Relaxed structures: In0.875Al0.125P0.9375Sb0.0625/InP on InP(110)

Each layer is strained to the substrate's lattice, and an alloy is one quasirandom cell.

A superlattice of the two layers (Al4In60P62Sb2), relaxed in r2SCAN:
128
Lattice="8.3226 0 0 0 11.77 0 0 0 33.2125" pbc="T T T"
P 2.074 4.405 1.021
In 4.16 5.858 1.005
P 6.246 10.284 1.047
In 0 11.76 0.99
P 6.245 4.402 1.062
In 8.32 5.879 1.088
P 2.072 10.274 1.065
In 4.157 11.762 1.076
P 8.32 1.485 3.041
P 4.157 1.524 3.132
In 2.058 2.982 3.133
P 4.164 7.335 3.065
In 2.069 8.771 3.137
In 6.25 8.772 3.103
In 6.257 2.977 3.183
P 8.313 7.255 3.258
In 8.32 11.683 5.024
P 6.217 10.272 5.147
In 4.186 0.049 5.199
P 1.991 4.559 5.155
In 4.172 5.912 5.16
Al 8.304 5.877 5.224
P 2.12 10.301 5.172
P 6.315 4.479 5.288
P 4.27 1.608 7.243
Sb 8.226 1.561 7.216
In 2.188 3.08 7.224
Al 6.122 3.108 7.246
P 0 7.284 7.161
P 4.16 7.373 7.242
In 2.06 8.811 7.236
In 6.262 8.807 7.228
In 4.186 0.043 9.308
P 6.217 4.38 9.253
P 2.095 4.462 9.342
In 4.176 5.902 9.317
In 8.301 5.87 9.304
P 2.109 10.273 9.333
P 6.232 10.252 9.335
In 0.001 11.686 9.407
P 0.001 1.481 11.394
P 4.157 1.52 11.396
In 2.062 2.981 11.413
In 6.255 2.973 11.41
P 4.172 7.341 11.392
In 2.079 8.771 11.407
In 6.245 8.775 11.406
P 8.309 7.253 11.483
P 1.988 4.554 13.438
P 2.119 10.299 13.449
P 6.221 10.279 13.446
In 0.001 11.693 13.385
In 4.185 0.049 13.468
P 6.321 4.472 13.526
In 4.171 5.898 13.464
Al 8.304 5.877 13.457
P 0 7.278 15.394
P 4.27 1.618 15.502
In 2.189 3.089 15.517
Al 6.123 3.113 15.496
P 4.16 7.363 15.546
In 2.061 8.802 15.508
In 6.262 8.798 15.515
Sb 8.228 1.569 15.576
P 6.207 4.382 17.504
In 8.3 5.866 17.535
In 4.187 0.039 17.554
P 2.098 4.463 17.647
In 4.174 5.916 17.641
P 2.115 10.282 17.591
P 6.224 10.253 17.615
In 8.32 11.676 17.758
In 6.237 2.932 19.628
P 8.317 7.341 19.633
P 4.16 1.456 19.671
In 2.083 2.933 19.685
P 4.168 7.347 19.731
In 2.091 8.811 19.676
In 6.235 8.812 19.709
P -0.001 1.466 19.754
P 6.246 4.394 21.73
In 0 5.877 21.734
P 2.077 4.398 21.771
In 4.163 5.858 21.786
P 2.076 10.284 21.762
P 6.246 10.293 21.78
In 0.001 11.764 21.819
In 4.16 11.757 21.76
P 4.161 1.46 23.842
In 6.242 2.935 23.83
P 8.322 7.338 23.832
In 2.081 8.811 23.845
P 0 1.467 23.882
In 2.08 2.933 23.855
P 4.163 7.341 23.855
In 6.242 8.813 23.853
P 2.081 4.406 25.932
P 6.241 4.401 25.92
In 4.162 5.872 25.933
In 8.321 5.875 25.925
P 2.081 10.282 25.928
P 6.241 10.284 25.933
In -0.001 11.752 25.943
In 4.162 11.759 25.928
P 0 1.465 28.007
P 4.161 1.46 28.012
In 2.08 2.934 28.011
In 6.241 2.935 28.01
P 4.162 7.343 28.01
P 8.322 7.338 28.019
In 2.08 8.811 28.012
In 6.242 8.811 28.012
P 2.08 4.404 30.092
P 6.241 4.399 30.103
In 4.162 5.872 30.087
In 8.321 5.876 30.115
P 2.079 10.284 30.092
P 6.242 10.286 30.088
In 4.161 11.757 30.095
In 8.322 11.755 30.072
P 8.322 1.459 32.138
P 4.159 1.447 32.188
In 2.08 2.924 32.166
In 6.24 2.925 32.188
P 4.161 7.35 32.158
P 8.32 7.348 32.208
In 2.08 8.82 32.18
In 6.24 8.822 32.172
